Relaxed structures from a DFT study of CO2 adsorbed on Co(0001)

They can include metastable forms and reference structures, such as a clean host or a free molecule. Learned potentials proposed many of the starting structures, and made any amorphous part.

A slab (CCo64O2, net moment 103.9 μB), relaxed in rev-vdW-DF2 with the first 32 atoms held:
67
Lattice="9.913 0 0 -4.9565 8.5849 0 0 0 22.5" pbc="T T F"
Co 0 1.431 6
Co 2.478 1.431 6
Co 4.957 1.431 6
Co 7.435 1.431 6
Co -1.239 3.577 6
Co 1.239 3.577 6
Co 3.717 3.577 6
Co 6.196 3.577 6
Co -2.478 5.723 6
Co 0 5.723 6
Co 2.478 5.723 6
Co 4.957 5.723 6
Co -3.717 7.87 6
Co -1.239 7.87 6
Co 1.239 7.87 6
Co 3.717 7.87 6
Co 1.239 0.715 8.001
Co 3.717 0.715 8.001
Co 6.196 0.715 8.001
Co 8.674 0.715 8.001
Co 0 2.862 8.001
Co 2.478 2.862 8.001
Co 4.957 2.862 8.001
Co 7.435 2.862 8.001
Co -1.239 5.008 8.001
Co 1.239 5.008 8.001
Co 3.717 5.008 8.001
Co 6.196 5.008 8.001
Co -2.478 7.154 8.001
Co 0 7.154 8.001
Co 2.478 7.154 8.001
Co 4.957 7.154 8.001
Co 0.01 1.425 10.041
Co 2.489 1.424 10.042
Co 4.967 1.425 10.041
Co 7.445 1.425 10.041
Co -1.229 3.571 10.042
Co 1.249 3.571 10.04
Co 3.728 3.571 10.04
Co 6.206 3.571 10.042
Co -2.468 5.716 10.04
Co 0.011 5.717 10.041
Co 2.489 5.717 10.041
Co 4.967 5.717 10.041
Co -3.707 7.863 10.04
Co -1.228 7.863 10.04
Co 1.25 7.863 10.041
Co 3.728 7.863 10.041
Co 1.245 0.711 11.983
Co 3.726 0.711 11.984
Co 6.204 0.711 11.982
Co 8.681 0.711 11.982
Co 0.008 2.858 11.983
Co 2.486 2.858 11.98
Co 4.963 2.858 11.983
Co 7.442 2.858 11.983
Co -1.232 5.004 11.984
Co 1.247 5.003 11.983
Co 3.725 5.003 11.984
Co 6.204 5.004 11.984
Co -2.471 7.148 11.979
Co 0.007 7.149 11.983
Co 2.486 7.149 11.983
Co 4.964 7.149 11.983
O 1.297 0.728 15.331
C 2.467 0.699 15.337
O 3.636 0.669 15.345

A slab (CCo64O2, net moment 103.6 μB), relaxed in rev-vdW-DF2 with the first 32 atoms held:
67
Lattice="9.913 0 0 -4.9565 8.5849 0 0 0 22.5" pbc="T T F"
Co 0 1.431 6
Co 2.478 1.431 6
Co 4.957 1.431 6
Co 7.435 1.431 6
Co -1.239 3.577 6
Co 1.239 3.577 6
Co 3.717 3.577 6
Co 6.196 3.577 6
Co -2.478 5.723 6
Co 0 5.723 6
Co 2.478 5.723 6
Co 4.957 5.723 6
Co -3.717 7.87 6
Co -1.239 7.87 6
Co 1.239 7.87 6
Co 3.717 7.87 6
Co 1.239 0.715 8.001
Co 3.717 0.715 8.001
Co 6.196 0.715 8.001
Co 8.674 0.715 8.001
Co 0 2.862 8.001
Co 2.478 2.862 8.001
Co 4.957 2.862 8.001
Co 7.435 2.862 8.001
Co -1.239 5.008 8.001
Co 1.239 5.008 8.001
Co 3.717 5.008 8.001
Co 6.196 5.008 8.001
Co -2.478 7.154 8.001
Co 0 7.154 8.001
Co 2.478 7.154 8.001
Co 4.957 7.154 8.001
Co 2.499 1.442 9.999
Co 4.968 1.432 10.035
Co 7.441 1.428 10.026
Co 3.731 3.585 10.034
Co 6.205 3.579 10.033
Co -2.469 5.713 10.035
Co 0.005 5.718 10.037
Co 2.484 5.711 10.031
Co -3.722 7.852 10.037
Co -1.234 7.87 10.029
Co 1.245 7.868 10.03
Co 0.005 1.438 10.055
Co -1.214 3.564 10.061
Co 1.233 3.562 10.056
Co 4.966 5.734 10.061
Co 3.735 7.851 10.051
Co 1.317 0.703 11.945
Co 3.724 0.712 11.968
Co 6.178 0.71 11.968
Co 8.616 0.676 11.965
Co 2.514 2.866 11.961
Co 4.966 2.866 11.974
Co 7.419 2.867 11.965
Co -1.236 5.006 11.979
Co 1.235 5.002 11.97
Co 3.719 5.015 11.979
Co 6.201 5.019 11.982
Co -2.462 7.148 11.97
Co 2.439 7.122 11.96
Co -0.006 7.15 11.972
Co 0.019 2.865 12.118
Co 4.962 7.178 12.117
C 0.218 0.984 13.466
O 4.504 8.481 13.771
O 0.167 2.103 14.058

A slab (CCo64O2, net moment 103.9 μB), relaxed in rev-vdW-DF2 with the first 32 atoms held:
67
Lattice="9.913 0 0 -4.9565 8.5849 0 0 0 22.5" pbc="T T F"
Co 0 1.431 6
Co 2.478 1.431 6
Co 4.957 1.431 6
Co 7.435 1.431 6
Co -1.239 3.577 6
Co 1.239 3.577 6
Co 3.717 3.577 6
Co 6.196 3.577 6
Co -2.478 5.723 6
Co 0 5.723 6
Co 2.478 5.723 6
Co 4.957 5.723 6
Co -3.717 7.87 6
Co -1.239 7.87 6
Co 1.239 7.87 6
Co 3.717 7.87 6
Co 1.239 0.715 8.001
Co 3.717 0.715 8.001
Co 6.196 0.715 8.001
Co 8.674 0.715 8.001
Co 0 2.862 8.001
Co 2.478 2.862 8.001
Co 4.957 2.862 8.001
Co 7.435 2.862 8.001
Co -1.239 5.008 8.001
Co 1.239 5.008 8.001
Co 3.717 5.008 8.001
Co 6.196 5.008 8.001
Co -2.478 7.154 8.001
Co 0 7.154 8.001
Co 2.478 7.154 8.001
Co 4.957 7.154 8.001
Co 0.01 1.425 10.041
Co 2.489 1.425 10.041
Co 4.967 1.425 10.041
Co 7.445 1.425 10.041
Co -1.229 3.571 10.041
Co 1.25 3.57 10.042
Co 3.728 3.571 10.041
Co 6.206 3.571 10.041
Co -2.468 5.717 10.042
Co 0.01 5.717 10.04
Co 2.489 5.717 10.04
Co 4.967 5.717 10.042
Co -3.707 7.863 10.04
Co -1.228 7.863 10.042
Co 1.25 7.863 10.041
Co 3.728 7.863 10.042
Co 1.247 0.71 11.979
Co 3.725 0.71 11.983
Co 6.203 0.71 11.983
Co 8.682 0.71 11.983
Co 0.006 2.857 11.983
Co 2.487 2.857 11.983
Co 4.965 2.857 11.982
Co 7.442 2.857 11.982
Co -1.231 5.004 11.983
Co 1.247 5.005 11.98
Co 3.725 5.004 11.983
Co 6.203 5.004 11.983
Co 0.008 7.149 11.983
Co 2.486 7.149 11.984
Co -2.471 7.15 11.984
Co 4.965 7.15 11.984
O 2.417 2.803 15.336
O 0.08 2.924 15.341
C 1.248 2.864 15.338

A slab (CCo64O2, net moment 103.5 μB), relaxed in rev-vdW-DF2 with the first 32 atoms held:
67
Lattice="9.913 0 0 -4.9565 8.5849 0 0 0 22.5" pbc="T T F"
Co 0 1.431 6
Co 2.478 1.431 6
Co 4.957 1.431 6
Co 7.435 1.431 6
Co -1.239 3.577 6
Co 1.239 3.577 6
Co 3.717 3.577 6
Co 6.196 3.577 6
Co -2.478 5.723 6
Co 0 5.723 6
Co 2.478 5.723 6
Co 4.957 5.723 6
Co -3.717 7.87 6
Co -1.239 7.87 6
Co 1.239 7.87 6
Co 3.717 7.87 6
Co 1.239 0.715 8.001
Co 3.717 0.715 8.001
Co 6.196 0.715 8.001
Co 8.674 0.715 8.001
Co 0 2.862 8.001
Co 2.478 2.862 8.001
Co 4.957 2.862 8.001
Co 7.435 2.862 8.001
Co -1.239 5.008 8.001
Co 1.239 5.008 8.001
Co 3.717 5.008 8.001
Co 6.196 5.008 8.001
Co -2.478 7.154 8.001
Co 0 7.154 8.001
Co 2.478 7.154 8.001
Co 4.957 7.154 8.001
Co 7.438 1.426 10.034
Co 1.226 3.568 10.045
Co 3.746 3.575 9.987
Co 6.214 3.569 10.036
Co -2.467 5.709 10.031
Co 0 5.724 10.032
Co 2.487 5.715 10.031
Co 4.969 5.718 10.031
Co -3.709 7.859 10.021
Co 1.244 7.864 10.039
Co 3.725 7.864 10.03
Co 0.011 1.435 10.064
Co 2.495 1.428 10.054
Co 4.95 1.421 10.059
Co -1.216 3.556 10.064
Co -1.232 7.885 10.066
Co 2.499 2.941 11.946
Co 1.238 0.635 11.966
Co 6.182 0.712 11.977
Co 8.658 0.699 11.967
Co 7.433 2.846 11.981
Co 4.959 2.872 11.969
Co -1.229 5 11.976
Co 1.247 5.04 11.966
Co 3.724 5.002 11.961
Co 6.197 4.993 11.975
Co -2.472 7.098 11.961
Co 4.949 7.133 11.962
Co 0.003 7.157 11.979
Co 2.482 7.154 11.974
Co 3.712 0.717 12.13
Co 0.012 2.866 12.119
C 1.75 2.112 13.472
O 2.368 0.981 13.751
O 0.762 2.606 14.088
